Relaxed structures: Fm-3m NaBr(100) on Fm-3m PbS(100)

5 cells of NaBr(100) on 5 of PbS(100), with [03-1] along [01-3]; the film is strained by +0.9% and +0.9% in the plane and −0.1% along its normal. The learned potential PET-MAD placed the film on the substrate, for up to three pairs of terminations. DFT then relaxed up to 6 Å on each side of the interface, with the rest of the substrate held and the rest of the film rigid, and the same atoms of each slab alone.

The interface (35 Br, 35 Na, 40 Pb and 40 S atoms), relaxed in r2SCAN+rVV10:
150
Lattice="4.2033 8.4066 0 -8.4066 4.2033 0 0 0 56" pbc="T T F"
Pb -2.097 2.104 7.066
S -8.4 4.211 7.113
S -4.197 4.211 7.113
S 0.006 4.211 7.113
Pb -6.3 6.307 7.066
Pb -2.097 6.307 7.066
Pb 2.106 6.307 7.066
S -4.197 8.414 7.113
S 0.006 8.414 7.113
Pb -2.097 10.511 7.066
S -2.096 2.099 9.843
S -6.3 6.302 9.843
S -2.096 6.302 9.843
S 2.107 6.302 9.843
S -2.096 10.505 9.843
Pb -4.201 4.201 9.887
Pb 0.003 4.201 9.887
Pb -4.201 8.404 9.887
Pb 0.003 8.404 9.887
Pb -4.201 12.607 9.887
S 0 0 12.996
Pb -2.102 2.102 12.996
S -4.203 4.203 12.996
S 0 4.203 12.996
Pb -6.305 6.305 12.996
Pb -2.102 6.305 12.996
Pb 2.102 6.305 12.996
S -4.203 8.407 12.996
S 0 8.407 12.996
Pb -2.102 10.508 12.996
Pb 0 0 15.969
S -2.102 2.102 15.969
Pb -4.203 4.203 15.969
Pb 0 4.203 15.969
S -6.305 6.305 15.969
S -2.102 6.305 15.969
S 2.102 6.305 15.969
Pb -4.203 8.407 15.969
Pb 0 8.407 15.969
S -2.102 10.508 15.969
S 0 0 18.941
Pb -2.102 2.102 18.941
S -4.203 4.203 18.941
S 0 4.203 18.941
Pb -6.305 6.305 18.941
Pb -2.102 6.305 18.941
Pb 2.102 6.305 18.941
S -4.203 8.407 18.941
S 0 8.407 18.941
Pb -2.102 10.508 18.941
Pb 0 0 21.913
S -2.102 2.102 21.913
Pb -4.203 4.203 21.913
Pb 0 4.203 21.913
S -6.305 6.305 21.913
S -2.102 6.305 21.913
S 2.102 6.305 21.913
Pb -4.203 8.407 21.913
Pb 0 8.407 21.913
S -2.102 10.508 21.913
S 0.001 4.198 24.945
Pb -2.095 2.107 24.992
S -4.217 4.192 25.047
Pb -6.313 6.312 24.995
Pb -2.095 6.292 24.99
Pb 2.088 6.295 24.994
S -4.195 8.41 25.05
S -0.008 8.414 25.041
Pb -2.101 10.505 24.999
S -4.197 12.595 25.056
S -2.076 2.092 27.771
Pb -4.266 4.245 27.832
Pb -0.006 4.194 27.797
S -6.299 6.327 27.781
S -2.106 6.271 27.763
S 2.072 6.307 27.774
Pb 4.168 8.345 27.833
Pb -4.148 8.375 27.832
Pb 0.039 8.462 27.831
S -2.102 10.498 27.879
Na -2.094 10.386 31.029
Br 0.005 4.075 31.151
Br -5.855 4.884 31.199
Br -2.535 7.47 31.213
Br 0.819 9.929 31.201
Br -5 10.812 31.209
Na -0.448 1.146 31.3
Na -2.917 4.526 31.298
Na 0.47 6.996 31.28
Na -5.474 7.812 31.281
Na -5.876 4.885 34.148
Na -2.515 7.463 34.148
Na 0.819 9.951 34.148
Br -2.092 10.379 34.141
Na -5.008 10.793 34.147
Br -0.42 1.145 34.171
Na 0.008 4.073 34.177
Br -2.919 4.497 34.17
Br 0.437 6.997 34.167
Br -5.474 7.843 34.167
Na -0.413 1.129 37.101
Br 0.007 4.071 37.101
Na -2.935 4.491 37.101
Br -5.877 4.912 37.101
Na 0.428 7.013 37.101
Br -2.515 7.434 37.101
Na -5.457 7.854 37.101
Br 0.848 9.956 37.101
Na -2.094 10.376 37.101
Br -5.037 10.796 37.101
Br -0.413 1.129 40.042
Na 0.007 4.071 40.042
Br -2.935 4.491 40.042
Na -5.877 4.912 40.042
Br 0.428 7.013 40.042
Na -2.515 7.434 40.042
Br -5.457 7.854 40.042
Na 0.848 9.956 40.042
Br -2.094 10.376 40.042
Na -5.037 10.796 40.042
Na -0.413 1.129 42.984
Br 0.007 4.071 42.984
Na -2.935 4.491 42.984
Br -5.877 4.912 42.984
Na 0.428 7.013 42.984
Br -2.515 7.434 42.984
Na -5.457 7.854 42.984
Br 0.848 9.956 42.984
Na -2.094 10.376 42.984
Br -5.037 10.796 42.984
Br -0.411 1.126 45.91
Na 0.02 4.075 45.945
Br -2.933 4.489 45.91
Na -5.865 4.916 45.945
Br 0.43 7.011 45.91
Na -2.502 7.438 45.945
Br -5.455 7.851 45.91
Na 0.86 9.96 45.945
Br -2.092 10.373 45.91
Na -5.024 10.801 45.945
Na -0.407 1.127 48.8
Na -2.929 4.49 48.8
Na 0.434 7.012 48.8
Na -5.451 7.853 48.8
Na -2.088 10.375 48.8
Br 0.012 4.067 48.926
Br -5.873 4.907 48.926
Br -2.51 7.429 48.926
Br 0.853 9.951 48.926
Br -5.032 10.792 48.926

The strained slab of Fm-3m NaBr(100) alone (35 Br and 35 Na atoms), relaxed in r2SCAN+rVV10:
70
Lattice="4.2033 8.4066 0 -8.4066 4.2033 0 0 0 32" pbc="T T F"
Br 0.009 4.067 7.126
Br -5.876 4.908 7.12
Br -2.511 7.427 7.12
Br 0.853 9.951 7.119
Br -5.036 10.792 7.12
Na -0.413 1.13 7.249
Na -2.931 4.495 7.246
Na 0.437 7.01 7.248
Na -5.456 7.848 7.247
Na -2.091 10.372 7.25
Br -0.413 1.123 10.135
Na 0.007 4.065 10.097
Br -2.937 4.488 10.133
Na -5.876 4.904 10.089
Br 0.425 7.008 10.135
Na -2.515 7.434 10.09
Br -5.458 7.85 10.135
Na 0.842 9.95 10.089
Br -2.096 10.372 10.136
Na -5.034 10.793 10.09
Na -0.419 1.127 13.056
Br 0.002 4.069 13.056
Na -2.941 4.49 13.056
Br -5.883 4.91 13.056
Na 0.422 7.012 13.056
Br -2.52 7.432 13.056
Na -5.463 7.852 13.056
Br 0.842 9.954 13.056
Na -2.1 10.374 13.056
Br -5.042 10.795 13.056
Br -0.419 1.127 15.998
Na 0.002 4.069 15.998
Br -2.941 4.49 15.998
Na -5.883 4.91 15.998
Br 0.422 7.012 15.998
Na -2.52 7.432 15.998
Br -5.463 7.852 15.998
Na 0.842 9.954 15.998
Br -2.1 10.374 15.998
Na -5.042 10.795 15.998
Na -0.419 1.127 18.939
Br 0.002 4.069 18.939
Na -2.941 4.49 18.939
Br -5.883 4.91 18.939
Na 0.422 7.012 18.939
Br -2.52 7.432 18.939
Na -5.463 7.852 18.939
Br 0.842 9.954 18.939
Na -2.1 10.374 18.939
Br -5.042 10.795 18.939
Br -0.417 1.125 21.865
Na 0.014 4.074 21.9
Br -2.939 4.487 21.865
Na -5.871 4.915 21.9
Br 0.424 7.009 21.865
Na -2.508 7.437 21.9
Br -5.461 7.85 21.865
Na 0.855 9.959 21.9
Br -2.098 10.372 21.865
Na -5.03 10.799 21.9
Na -0.413 1.126 24.755
Na -2.935 4.489 24.755
Na 0.428 7.011 24.755
Na -5.457 7.851 24.755
Na -2.094 10.373 24.755
Br 0.006 4.065 24.881
Br -5.878 4.906 24.881
Br -2.516 7.428 24.881
Br 0.847 9.95 24.881
Br -5.038 10.791 24.881
